Relaxed point defects in AgPS (Pnma)

Each is one defect in a periodic cell, named by the atoms that it adds and removes. Nearby atoms may have rearranged, and its site needn't be the most stable one. Unless it was free, the lattice is the bulk crystal's, which may come from another functional.

One interstitial C atom (Ag24CP24S24), loosely relaxed in r2SCAN:
73
Lattice="0 0 -11.7556 -11.9916 0 0 0 10.6242 -5.8778" pbc="T T T"
S -7.855 7.997 -16.081
P -11.897 7.831 -15.477
Ag -4.212 7.929 -15.258
Ag -7.654 6.184 -14.198
Ag -7.771 9.743 -14.153
P -11.944 6.126 -14.015
P -11.864 9.587 -13.967
S -4.054 6.191 -13.304
S -4.081 9.728 -13.342
S -10.04 6.145 -13.215
S -10.2 2.627 -13.082
S -10.044 9.663 -13.003
P -6.058 2.661 -12.542
Ag -1.954 2.964 -12.464
P -5.96 6.202 -12.5
P -5.989 9.734 -12.523
Ag -1.665 6.36 -12.359
Ag -1.675 9.692 -12.367
Ag -10.117 0.668 -11.368
Ag -10.198 4.487 -11.219
Ag -10.239 7.766 -11.211
P -6.012 0.891 -11.061
P -5.96 4.424 -11.037
P -5.95 7.986 -11.037
C -1.217 0.56 -10.41
S -1.853 4.619 -10.434
S -1.892 7.994 -10.384
S -7.893 0.896 -10.227
S -7.845 4.414 -10.192
S -7.851 7.966 -10.235
S -2.262 1.783 -10.064
P -11.965 4.415 -9.579
P -11.987 7.914 -9.573
P -11.691 0.684 -9.55
Ag -4.242 4.485 -9.345
Ag -4.248 8.164 -9.326
Ag -4.515 0.907 -9.215
Ag -7.716 2.59 -8.276
Ag -7.772 6.195 -8.303
Ag -7.608 9.718 -8.347
P -0.035 2.575 -8.194
P -0.015 6.157 -8.091
P -11.985 9.693 -8.116
S -4.132 6.248 -7.481
S -10.093 2.651 -7.353
S -4.088 2.699 -7.395
S -10.041 9.647 -7.405
S -10.118 6.144 -7.259
S -3.978 9.758 -7.298
P -5.993 2.658 -6.604
P -6.025 6.21 -6.647
P -5.934 9.734 -6.633
Ag -1.639 2.596 -6.413
Ag -1.778 6.15 -6.447
Ag -1.447 9.874 -6.206
Ag -10.256 1.004 -5.374
Ag -10.256 4.273 -5.384
Ag -10.186 7.935 -5.411
P -6.001 4.45 -5.158
P -5.965 7.975 -5.157
P -5.967 0.879 -5.147
S -1.876 0.826 -4.551
S -1.878 4.365 -4.532
S -1.823 7.882 -4.488
S -7.871 0.893 -4.34
S -7.897 4.45 -4.338
P -11.989 0.85 -3.696
P -11.975 4.34 -3.707
Ag -4.218 0.684 -3.491
Ag -4.239 4.562 -3.534
Ag -7.859 2.648 -2.405
P -0.076 2.628 -2.208
S -4.228 2.643 -1.741

One interstitial C atom (Ag24CP24S24, charge -2), loosely relaxed in r2SCAN:
73
Lattice="0 0 -11.7556 -11.9916 0 0 0 10.6242 -5.8778" pbc="T T T"
S -7.902 7.836 -16.023
P -11.95 7.994 -15.426
Ag -4.221 8.055 -15.304
Ag -7.7 6.167 -14.072
Ag -7.749 9.587 -14.081
P -11.956 6.198 -13.946
P -0.039 9.752 -13.916
S -4.175 9.923 -13.483
S -3.992 6.378 -13.357
S -9.972 2.692 -13.227
S -10.084 6.213 -13.074
S -10.154 9.769 -13.063
P -5.563 2.925 -12.464
P -5.881 6.395 -12.513
P -5.983 9.817 -12.499
Ag -1.697 6.224 -12.269
Ag -1.908 9.744 -12.337
Ag -1.599 2.411 -12.16
P -6.957 0.842 -11.706
Ag -10.403 1.08 -11.262
C -5.59 1.728 -11.239
Ag -10.042 4.314 -11.167
Ag -10.35 8.016 -11.226
P -5.685 4.707 -11.075
P -5.904 8.086 -11.054
S -1.719 4.391 -10.404
S -7.87 7.808 -10.44
S -7.6 4.35 -10.289
S -1.923 7.942 -10.328
S -8.247 0.605 -10.059
S -2.031 0.859 -10.142
P -0.061 0.885 -9.533
P -11.848 4.418 -9.529
P -0.02 7.989 -9.521
Ag -4.529 1.72 -9.426
Ag -4.037 4.674 -9.285
Ag -4.298 8.158 -9.243
Ag -7.306 2.418 -8.553
Ag -7.712 6.057 -8.356
Ag -7.931 9.143 -8.346
P -11.958 6.199 -8.056
P -0.074 9.784 -8.057
P -11.916 2.669 -8.035
S -9.967 2.668 -7.349
S -4.132 6.3 -7.331
S -4.359 9.865 -7.335
S -4.028 2.766 -7.241
S -10.07 6.225 -7.223
S -10.181 9.787 -7.227
P -6.052 6.051 -6.559
P -6.271 9.411 -6.603
P -5.975 2.628 -6.535
Ag -1.62 2.588 -6.353
Ag -1.721 6.232 -6.422
Ag -1.903 9.951 -6.413
Ag -10.116 1.033 -5.308
Ag -10.091 4.292 -5.328
Ag -10.208 8.007 -5.328
P -5.932 0.877 -5.091
P -5.964 4.349 -5.077
P -6.015 7.79 -5.127
S -1.862 0.855 -4.466
S -1.757 4.459 -4.544
S -1.831 8.008 -4.543
S -7.803 0.752 -4.219
S -7.818 4.335 -4.174
P -11.938 0.881 -3.684
P -11.885 4.424 -3.667
Ag -4.144 4.593 -3.553
Ag -4.275 1.086 -3.325
Ag -7.419 2.353 -2.232
P -11.915 2.658 -2.166
S -3.686 2.96 -1.677

One interstitial C atom (Ag24CP24S24, charge -1, atomic moments summing to 0.6 μB), loosely relaxed in r2SCAN:
73
Lattice="0 0 -11.7556 -11.9916 0 0 0 10.6242 -5.8778" pbc="T T T"
S -7.933 7.815 -16.048
P -11.966 7.983 -15.421
Ag -4.251 8.11 -15.316
Ag -7.733 6.188 -14.067
Ag -7.784 9.499 -14.057
P -11.97 6.189 -13.943
P -0.045 9.746 -13.913
S -4.187 9.94 -13.472
S -4.005 6.389 -13.382
S -9.953 2.686 -13.215
S -10.098 6.22 -13.069
S -10.159 9.778 -13.06
P -5.5 2.861 -12.475
P -5.892 6.398 -12.536
P -5.994 9.833 -12.491
Ag -1.714 6.215 -12.271
Ag -1.91 9.74 -12.334
Ag -1.563 2.414 -12.152
P -6.888 0.837 -11.615
Ag -10.398 1.065 -11.257
C -5.506 1.707 -11.197
Ag -10.065 4.328 -11.176
Ag -10.369 8.022 -11.232
P -5.714 4.678 -11.118
P -5.916 8.08 -11.051
S -1.729 4.386 -10.404
S -7.883 7.802 -10.45
S -7.609 4.342 -10.308
S -1.923 7.937 -10.336
S -8.217 0.576 -10.053
S -2.013 0.859 -10.146
P -0.049 0.882 -9.517
P -11.857 4.419 -9.529
P -0.023 7.983 -9.52
Ag -4.473 1.724 -9.373
Ag -4.056 4.663 -9.312
Ag -4.278 8.132 -9.268
Ag -7.318 2.447 -8.55
Ag -7.737 6.085 -8.373
Ag -7.997 9.179 -8.393
P -11.971 6.19 -8.052
P -0.078 9.778 -8.062
P -11.904 2.671 -8.032
S -9.95 2.668 -7.356
S -4.151 6.281 -7.356
S -4.347 9.859 -7.363
S -4.028 2.775 -7.208
S -10.079 6.205 -7.223
S -10.193 9.775 -7.208
P -6.282 9.472 -6.713
P -6.072 6.12 -6.575
P -5.98 2.67 -6.528
Ag -1.737 6.237 -6.418
Ag -1.866 9.944 -6.389
Ag -1.598 2.597 -6.348
Ag -10.122 1.043 -5.314
Ag -10.069 4.275 -5.314
Ag -10.252 7.971 -5.34
P -5.941 0.901 -5.079
P -5.974 4.402 -5.056
P -6.051 7.886 -5.143
S -1.846 0.856 -4.474
S -1.749 4.449 -4.54
S -1.852 7.999 -4.532
S -7.814 0.764 -4.199
S -7.801 4.294 -4.106
P -11.928 0.877 -3.681
P -11.874 4.422 -3.666
Ag -4.125 4.629 -3.559
Ag -4.227 1.059 -3.367
Ag -7.382 2.305 -2.186
P -11.896 2.652 -2.167
S -3.659 2.946 -1.691

One interstitial C atom (Ag24CP24S24, charge +1, atomic moments summing to 0.7 μB), loosely relaxed in r2SCAN:
73
Lattice="0 0 -11.7556 -11.9916 0 0 0 10.6242 -5.8778" pbc="T T T"
S -7.851 7.98 -16.1
P -11.89 7.884 -15.475
Ag -4.236 7.949 -15.227
Ag -7.656 6.192 -14.196
Ag -7.715 9.665 -14.164
P -11.948 6.154 -14.016
P -11.875 9.629 -13.963
S -4.052 6.173 -13.3
S -4.062 9.679 -13.262
S -10.045 6.181 -13.217
S -10.189 2.659 -13.095
S -10.032 9.698 -13.053
Ag -1.959 3.024 -12.55
P -6.056 2.654 -12.537
P -5.961 6.19 -12.499
P -5.99 9.709 -12.482
Ag -1.673 6.306 -12.34
Ag -1.646 9.67 -12.32
Ag -10.115 0.763 -11.336
Ag -10.192 4.512 -11.245
Ag -10.231 7.821 -11.221
P -6.025 0.866 -11.067
P -5.95 4.415 -11.041
P -5.953 7.962 -11.012
C -1.282 0.624 -10.402
S -1.84 4.521 -10.426
S -1.882 7.952 -10.376
S -2.511 1.643 -10.288
S -7.892 0.88 -10.199
S -7.844 4.4 -10.212
S -7.861 7.944 -10.223
P -11.745 0.748 -9.571
P -11.935 4.425 -9.587
P -11.975 7.937 -9.564
Ag -4.246 4.513 -9.343
Ag -4.239 8.119 -9.315
Ag -4.607 0.715 -9.157
Ag -7.723 2.636 -8.289
Ag -7.722 6.157 -8.317
Ag -7.634 9.67 -8.333
P -11.976 2.613 -8.133
P -0.008 6.177 -8.074
P -11.975 9.737 -8.097
S -4.133 2.65 -7.463
S -4.102 6.227 -7.462
S -10.047 9.699 -7.358
S -10.098 2.655 -7.284
S -10.091 6.176 -7.292
S -3.994 9.756 -7.32
P -6.009 2.645 -6.596
P -6.002 6.189 -6.641
P -5.946 9.71 -6.637
Ag -1.742 2.605 -6.471
Ag -1.761 6.204 -6.415
Ag -1.546 9.833 -6.214
Ag -10.189 4.411 -5.378
Ag -10.183 7.937 -5.413
Ag -10.192 0.925 -5.34
P -5.967 4.438 -5.152
P -5.953 7.958 -5.16
P -5.958 0.871 -5.131
S -1.852 0.838 -4.562
S -1.852 4.384 -4.566
S -1.835 7.968 -4.466
S -7.85 0.875 -4.303
S -7.86 4.435 -4.321
P -11.965 0.866 -3.704
P -11.946 4.378 -3.737
Ag -4.187 0.688 -3.506
Ag -4.203 4.559 -3.533
Ag -7.853 2.644 -2.4
P -0.052 2.658 -2.242
S -4.236 2.631 -1.754

One interstitial Mg atom (Ag24MgP24S24, charge +2), loosely relaxed in r2SCAN:
73
Lattice="0 0 -11.7556 -11.9916 0 0 0 10.6242 -5.8778" pbc="T T T"
S -7.903 7.991 -16.074
P -11.975 7.971 -15.459
Ag -4.263 7.971 -15.229
Ag -7.817 6.197 -14.187
Ag -7.69 9.673 -14.131
P -0.025 6.214 -13.986
P -11.979 9.744 -13.976
S -4.179 6.121 -13.362
S -9.986 2.682 -13.229
S -4.051 9.618 -13.199
S -10.08 9.753 -13.178
S -10.145 6.204 -13.117
S -4.019 2.649 -12.952
P -6.035 2.639 -12.463
P -6.071 6.203 -12.529
Ag -1.823 6.355 -12.391
P -5.982 9.72 -12.442
Ag -1.646 9.76 -12.255
Ag -1.263 2.711 -12.171
Ag -10.288 0.961 -11.271
Ag -10.3 4.367 -11.273
Ag -10.244 7.997 -11.248
P -6.109 0.85 -11.026
P -6.115 4.444 -11.034
P -6.01 7.957 -10.997
S -1.891 0.807 -10.415
Mg -3.552 2.651 -10.434
S -1.903 4.505 -10.387
S -1.89 7.961 -10.386
S -7.963 0.871 -10.157
S -7.969 4.426 -10.167
S -7.903 7.939 -10.183
P -11.975 7.963 -9.583
P -11.964 0.9 -9.546
P -11.965 4.406 -9.535
Ag -4.497 0.413 -9.284
Ag -4.511 4.907 -9.301
Ag -4.253 7.962 -9.35
Ag -7.829 2.624 -8.255
Ag -7.69 6.178 -8.263
Ag -7.819 9.707 -8.307
P -0.054 2.665 -8.059
P -11.973 6.215 -8.092
P -0.032 9.744 -8.102
S -4.137 2.648 -7.638
S -4.186 9.796 -7.499
S -10.074 6.249 -7.296
S -4.048 6.293 -7.323
S -10.166 2.685 -7.223
S -10.148 9.787 -7.245
P -6.009 2.638 -6.689
P -6.071 9.698 -6.654
P -5.984 6.183 -6.574
Ag -1.852 2.646 -6.46
Ag -1.837 9.578 -6.507
Ag -1.641 6.188 -6.374
Ag -10.211 0.824 -5.368
Ag -10.183 4.518 -5.37
Ag -10.249 7.982 -5.37
P -5.944 0.916 -5.156
P -5.939 4.389 -5.157
P -6.009 7.963 -5.132
S -1.884 0.896 -4.51
S -1.861 4.387 -4.525
S -1.895 7.954 -4.5
S -7.847 0.886 -4.354
S -7.833 4.42 -4.337
P -11.961 0.857 -3.731
P -11.942 4.452 -3.739
Ag -4.192 4.369 -3.469
Ag -4.217 1.023 -3.431
Ag -7.638 2.614 -2.473
P -11.873 2.67 -2.31

One interstitial Mg atom (Ag24MgP24S24), loosely relaxed in r2SCAN:
73
Lattice="0 0 -11.7556 -11.9916 0 0 0 10.6242 -5.8778" pbc="T T T"
S -7.954 7.963 -16.152
S -1.919 8 -16.136
P -11.969 8.116 -15.402
Ag -4.338 8.097 -15.198
Ag -7.774 6.29 -14.164
Ag -7.763 9.463 -14.069
P -0.062 6.405 -13.972
P -11.951 9.818 -13.93
S -4.181 6.186 -13.361
S -10.15 6.166 -13.174
S -4.066 9.739 -13.243
S -10.088 9.74 -13.038
P -6.007 2.635 -12.471
Ag -1.734 3.248 -12.457
P -6.05 6.207 -12.485
P -5.987 9.716 -12.458
Ag -1.841 6.197 -12.346
Ag -1.645 9.905 -12.217
Ag -10.435 4.366 -11.322
Ag -10.078 7.828 -11.199
P -5.828 0.886 -10.995
P -6.037 4.427 -11.025
P -5.936 7.964 -10.968
Ag -9.77 1.517 -10.789
S -1.522 0.878 -10.621
S -1.832 7.907 -10.493
S -7.981 4.395 -10.296
S -1.962 4.408 -10.241
S -7.801 7.972 -10.072
S -7.592 0.845 -9.922
P -11.936 7.591 -9.671
P -11.772 0.929 -9.48
P -0.024 4.252 -9.507
Ag -3.987 0.822 -9.392
Ag -4.126 7.898 -9.377
Ag -4.379 4.452 -9.296
Ag -7.67 6.014 -8.307
P -0.147 9.31 -8.331
Ag -7.89 2.843 -8.175
Ag -7.907 9.869 -8.193
P -0.028 5.989 -8.127
P -0.059 2.591 -7.983
S -4.193 9.737 -7.509
S -4.14 2.629 -7.446
S -10.092 6.205 -7.399
S -4.103 6.191 -7.388
S -10.329 9.654 -7.254
S -10.2 2.665 -7.061
Ag -1.892 9.052 -6.667
P -6.036 2.659 -6.61
P -6.006 6.172 -6.58
P -6.055 9.75 -6.618
Ag -1.716 6.157 -6.406
Ag -1.791 2.521 -6.306
Ag -10.345 7.874 -5.403
Ag -10.122 4.683 -5.318
Ag -10.451 0.795 -5.171
P -6.039 0.893 -5.128
P -5.947 4.414 -5.093
P -6.026 7.984 -5.148
S -1.827 4.471 -4.536
S -7.966 0.869 -4.374
S -1.958 0.854 -4.369
S -7.825 4.401 -4.223
P -11.924 4.78 -3.715
Ag -4.306 0.965 -3.491
Ag -4.158 4.383 -3.483
P -0.096 0.771 -3.391
P -0.106 2.982 -2.473
Ag -7.768 2.492 -2.368
S -10.217 2.623 -1.452
S -4.107 2.633 -1.524
Mg -11.899 0.83 -0.756

One interstitial Mg atom (Ag24MgP24S24, charge +1, atomic moments summing to 0.4 μB), loosely relaxed in r2SCAN:
73
Lattice="0 0 -11.7556 -11.9916 0 0 0 10.6242 -5.8778" pbc="T T T"
S -1.933 8.009 -16.146
P -11.985 8.061 -15.404
Ag -4.361 8.027 -15.195
Ag -7.759 6.26 -14.19
Ag -7.737 9.383 -14.093
P -0.059 6.31 -13.967
P -11.944 9.791 -13.912
S -4.157 6.184 -13.323
S -4.086 9.724 -13.274
S -10.209 2.583 -13.163
S -10.139 6.156 -13.173
S -10.064 9.72 -13.072
P -6.012 2.63 -12.48
P -6.05 6.193 -12.496
P -5.996 9.693 -12.465
Ag -1.798 3.022 -12.411
Ag -1.8 6.108 -12.307
Ag -1.702 9.815 -12.271
Ag -10.417 4.415 -11.302
Ag -10.139 7.851 -11.209
P -5.798 0.873 -11.018
P -6.034 4.421 -11.039
P -5.954 7.94 -10.977
S -1.558 0.858 -10.578
Ag -9.71 1.637 -10.539
S -1.872 7.916 -10.481
S -7.982 4.377 -10.306
S -1.971 4.379 -10.281
S -7.834 7.951 -10.11
S -7.529 0.797 -9.901
P -11.976 7.764 -9.652
P -0.044 4.345 -9.514
Ag -4.006 0.807 -9.381
P -11.816 0.96 -9.426
Ag -4.174 7.848 -9.361
Ag -4.379 4.514 -9.31
Ag -7.684 6.035 -8.32
P -0.138 9.534 -8.268
Ag -7.859 2.851 -8.204
Ag -7.847 9.798 -8.23
P -0.045 6.115 -8.117
P -0.066 2.676 -7.966
S -4.164 2.632 -7.489
S -4.188 9.718 -7.541
S -10.104 6.222 -7.38
S -4.092 6.176 -7.363
S -10.284 9.71 -7.259
S -10.178 2.697 -7.107
P -6.042 2.654 -6.616
P -6.012 6.166 -6.597
Ag -1.899 9.245 -6.605
P -6.041 9.733 -6.629
Ag -1.859 2.647 -6.365
Ag -1.696 6.26 -6.366
Ag -10.367 7.869 -5.408
Ag -10.316 0.829 -5.282
Ag -10.158 4.644 -5.313
P -6.031 7.964 -5.161
P -6.023 0.876 -5.148
P -5.963 4.416 -5.107
S -1.943 0.876 -4.469
S -1.86 4.475 -4.526
S -7.968 7.943 -4.43
S -7.93 0.859 -4.346
S -7.845 4.389 -4.246
P -11.956 4.635 -3.705
P -0.054 0.837 -3.619
Ag -4.296 0.939 -3.504
Ag -4.2 4.448 -3.482
Ag -7.76 2.518 -2.38
P -0.105 2.776 -2.378
S -4.132 2.639 -1.582
Mg -11.73 0.81 -0.478

One interstitial Co atom (Ag24CoP24S24, charge +3), loosely relaxed in r2SCAN:
73
Lattice="0 0 -11.7556 -11.9916 0 0 0 10.6242 -5.8778" pbc="T T T"
S -7.892 7.978 -16.085
P -11.986 7.984 -15.452
Ag -4.254 7.889 -15.205
Ag -7.732 9.705 -14.161
Ag -7.819 6.267 -14.149
P -0.035 6.178 -13.973
P -0.05 9.729 -13.959
S -4.2 6.083 -13.328
S -4.138 9.679 -13.333
S -10.127 9.694 -13.211
S -10.162 6.164 -13.09
S -3.967 2.652 -12.76
P -6.091 6.2 -12.475
P -6.022 9.733 -12.475
P -6.024 2.645 -12.384
Ag -1.843 6.222 -12.366
Ag -1.148 2.681 -12.313
Ag -1.791 9.769 -12.288
Ag -10.346 4.206 -11.359
Ag -10.349 1.099 -11.322
Ag -10.198 7.977 -11.242
P -6.119 0.847 -10.966
P -6.138 4.452 -10.956
P -5.974 7.982 -10.993
Co -3.115 2.645 -10.741
S -1.983 0.862 -10.361
S -1.886 7.906 -10.431
S -1.982 4.385 -10.324
S -8.001 0.871 -10.163
S -8.035 4.452 -10.179
S -7.871 7.977 -10.171
P -11.971 4.357 -9.564
P -11.972 7.951 -9.614
P -0.007 0.924 -9.546
Ag -4.412 0.838 -9.272
Ag -4.216 8.034 -9.343
Ag -4.449 4.527 -9.244
Ag -7.8 2.673 -8.272
Ag -7.752 6.192 -8.265
Ag -7.843 9.719 -8.276
P -0.043 6.225 -8.112
P -0.052 9.744 -8.118
P -0.061 2.65 -8.028
S -4.201 9.82 -7.46
S -4.14 2.654 -7.436
S -4.115 6.263 -7.434
S -10.144 6.26 -7.307
S -10.159 2.651 -7.222
S -10.187 9.789 -7.219
P -6.043 2.651 -6.613
P -6.012 6.184 -6.605
P -6.088 9.706 -6.619
Ag -1.828 9.67 -6.478
Ag -1.811 2.65 -6.378
Ag -1.763 6.249 -6.401
Ag -10.167 0.761 -5.418
Ag -10.129 4.52 -5.411
Ag -10.243 7.991 -5.366
P -5.962 0.902 -5.129
P -5.944 4.403 -5.127
P -5.98 7.958 -5.125
S -1.898 0.881 -4.485
S -1.854 4.435 -4.516
S -1.898 8.013 -4.509
S -7.866 0.882 -4.322
S -7.83 4.462 -4.289
P -11.945 0.829 -3.796
P -11.916 4.492 -3.792
Ag -4.25 1.073 -3.367
Ag -4.194 4.291 -3.402
Ag -7.442 2.636 -2.517
P -11.768 2.653 -2.422
S -9.868 2.629 -1.607

One interstitial Co atom (Ag24CoP24S24, charge +1, atomic moments summing to 1.8 μB), loosely relaxed in r2SCAN:
73
Lattice="0 0 -11.7556 -11.9916 0 0 0 10.6242 -5.8778" pbc="T T T"
S -7.87 7.965 -16.095
P -11.944 7.869 -15.494
Ag -4.231 8 -15.247
Ag -7.694 6.132 -14.227
Ag -7.746 9.699 -14.178
P -0.028 6.155 -14.035
P -11.981 9.518 -13.907
S -4.147 6.19 -13.358
S -10.099 6.284 -13.293
S -4.107 9.729 -13.302
S -10.15 2.682 -13.054
S -10.094 9.721 -13.112
P -6.043 2.656 -12.505
P -6.034 6.195 -12.513
Ag -1.803 6.504 -12.452
P -6.018 9.737 -12.505
Ag -1.826 2.445 -12.361
Ag -1.75 9.643 -12.266
Ag -10.155 4.683 -11.319
Ag -10.238 0.783 -11.242
Ag -10.265 7.923 -11.228
P -5.997 0.884 -11.039
P -5.989 4.433 -11.027
P -5.99 7.973 -11.033
S -1.932 4.575 -10.593
S -1.917 7.927 -10.318
S -7.889 0.879 -10.212
S -1.868 0.939 -10.198
S -7.883 4.422 -10.198
S -7.898 7.961 -10.237
P -0.011 4.879 -9.803
Co -0.757 2.846 -9.699
P -11.866 0.649 -9.46
P -0.001 8.083 -9.542
Ag -4.254 4.512 -9.358
Ag -4.365 0.867 -9.296
Ag -4.305 8.025 -9.331
Ag -7.69 2.61 -8.322
Ag -7.741 6.211 -8.302
Ag -7.718 9.674 -8.315
P -0.072 6.332 -8.091
P -11.987 9.825 -8.068
P -11.921 2.263 -7.8
S -4.08 2.674 -7.464
S -4.117 6.214 -7.444
S -4.108 9.76 -7.423
S -10.149 6.12 -7.338
S -10.081 9.689 -7.278
S -10.009 2.617 -7.206
P -5.983 2.656 -6.637
P -6.019 6.195 -6.631
P -6.017 9.726 -6.629
Ag -1.781 6.259 -6.391
Ag -1.761 9.853 -6.422
Ag -1.807 2.489 -6.319
Ag -10.235 4.441 -5.36
Ag -10.201 7.869 -5.399
Ag -10.153 0.843 -5.3
P -5.961 4.429 -5.16
P -5.945 0.891 -5.148
P -5.97 7.973 -5.149
S -1.87 4.41 -4.56
S -1.863 8.08 -4.525
S -1.86 0.768 -4.423
S -7.87 4.404 -4.364
S -7.823 0.89 -4.289
P -11.929 0.895 -3.673
P -11.976 4.378 -3.701
Ag -4.247 0.921 -3.46
Ag -4.213 4.439 -3.514
Ag -7.813 2.672 -2.385
P -0.018 2.651 -2.207
S -4.144 2.678 -1.572

One interstitial Co atom (Ag24CoP24S24, charge -1), relaxed in r2SCAN:
73
Lattice="0 0 -11.7556 -11.9916 0 0 0 10.6242 -5.8778" pbc="T T T"
S -7.909 7.992 -16.124
P -0.029 7.908 -15.444
Ag -4.264 7.956 -15.243
Ag -7.734 6.248 -14.18
Ag -7.732 9.713 -14.181
P -0.007 6.163 -13.976
P -0.084 9.682 -14.033
S -4.097 6.173 -13.322
S -4.109 9.714 -13.321
S -10.151 9.8 -13.262
S -10.098 6.305 -13.172
S -10.146 2.653 -13.055
P -6.005 2.633 -12.516
P -6.001 6.189 -12.519
P -6.005 9.723 -12.503
Ag -1.715 5.971 -12.272
Ag -1.735 9.657 -12.287
Ag -1.658 2.91 -12.242
Ag -10.149 0.547 -11.284
Ag -10.237 4.597 -11.273
Ag -10.26 8.127 -11.273
P -5.982 0.881 -11.038
P -6.01 4.429 -11.047
P -5.989 7.955 -11.034
S -1.935 0.809 -10.56
S -1.877 7.847 -10.45
S -7.873 0.903 -10.205
S -1.929 4.347 -10.16
S -7.902 4.431 -10.228
S -7.891 7.943 -10.228
P -11.975 0.649 -9.747
P -11.979 8.054 -9.593
P -11.812 4.45 -9.464
Ag -4.219 0.803 -9.388
Co -0.894 2.512 -9.397
Ag -4.214 7.893 -9.405
Ag -4.353 4.509 -9.334
Ag -7.751 2.683 -8.297
Ag -7.771 6.162 -8.272
Ag -7.704 9.71 -8.346
P -0.003 6.32 -8.157
P -0.06 9.812 -8.172
P -11.867 3.194 -7.685
S -4.111 2.636 -7.494
S -4.166 9.724 -7.55
S -4.096 6.194 -7.407
S -10.119 9.691 -7.442
S -10.118 6.239 -7.264
S -9.95 2.623 -7.085
P -5.997 2.638 -6.644
P -6.007 6.176 -6.62
Ag -1.832 9.632 -6.57
P -6.022 9.717 -6.648
Ag -1.854 2.779 -6.366
Ag -1.684 6.261 -6.432
Ag -10.258 0.751 -5.354
Ag -10.306 8.012 -5.391
Ag -10.157 4.475 -5.306
P -5.97 0.891 -5.157
P -6 7.961 -5.161
P -5.953 4.416 -5.141
S -1.869 0.874 -4.574
S -1.918 8.007 -4.531
S -1.855 4.524 -4.43
S -7.865 0.891 -4.333
S -7.818 4.43 -4.258
P -11.978 0.932 -3.697
P -11.926 4.438 -3.676
Ag -4.196 1.002 -3.528
Ag -4.233 4.372 -3.459
Ag -7.824 2.595 -2.356
P -0.007 2.701 -2.217
S -4.085 2.627 -1.528

One interstitial Co atom (Ag24CoP24S24, atomic moments summing to 1 μB), loosely relaxed in r2SCAN:
73
Lattice="0 0 -11.7556 -11.9916 0 0 0 10.6242 -5.8778" pbc="T T T"
S -7.91 7.984 -16.132
P -0.02 7.843 -15.418
Ag -4.301 7.982 -15.225
Ag -7.735 6.245 -14.182
Ag -7.721 9.668 -14.185
P -0.084 9.606 -14.011
P -0.004 6.13 -13.947
S -4.102 6.175 -13.324
S -4.105 9.72 -13.308
S -10.151 9.847 -13.272
S -10.095 6.297 -13.147
S -10.156 2.654 -13.022
P -6.015 2.643 -12.518
P -6.007 6.201 -12.52
P -6.01 9.731 -12.503
Ag -1.763 2.791 -12.28
Ag -1.756 6.13 -12.288
Ag -1.746 9.627 -12.272
Ag -10.143 0.584 -11.269
Ag -10.219 8.163 -11.29
Ag -10.24 4.594 -11.235
P -6.001 4.438 -11.054
P -5.982 0.882 -11.037
P -5.983 7.969 -11.034
S -1.949 0.711 -10.594
S -1.878 7.833 -10.387
S -7.868 0.891 -10.196
S -7.888 4.43 -10.223
S -7.882 7.957 -10.223
S -1.861 4.306 -10.134
P -0.007 0.508 -9.755
P -11.951 8.116 -9.615
P -11.86 4.622 -9.454
Ag -4.236 0.799 -9.376
Co -0.97 2.362 -9.392
Ag -4.254 7.959 -9.37
Ag -4.343 4.574 -9.34
Ag -7.7 9.754 -8.359
Ag -7.737 2.664 -8.306
Ag -7.74 6.167 -8.292
P -0.037 9.823 -8.161
P -11.968 6.442 -8.119
P -11.862 3.233 -7.762
S -4.12 2.656 -7.525
S -4.15 9.754 -7.52
S -4.086 6.218 -7.403
S -10.107 9.683 -7.419
S -10.09 6.242 -7.269
S -9.969 2.715 -7.118
P -6.024 9.729 -6.652
P -5.995 2.647 -6.647
P -6.002 6.182 -6.622
Ag -1.81 9.43 -6.575
Ag -1.839 2.709 -6.459
Ag -1.681 6.258 -6.422
Ag -10.283 0.828 -5.383
Ag -10.299 7.97 -5.361
Ag -10.136 4.516 -5.269
P -5.973 0.897 -5.163
P -6.001 7.97 -5.167
P -5.939 4.425 -5.143
S -1.863 0.867 -4.581
S -1.822 4.456 -4.489
S -1.926 7.945 -4.469
S -7.88 0.907 -4.365
S -7.799 4.428 -4.252
P -11.979 0.948 -3.691
P -11.922 4.411 -3.661
Ag -4.202 0.98 -3.536
Ag -4.189 4.431 -3.494
Ag -7.835 2.568 -2.36
P -0.014 2.691 -2.194
S -4.107 2.652 -1.567
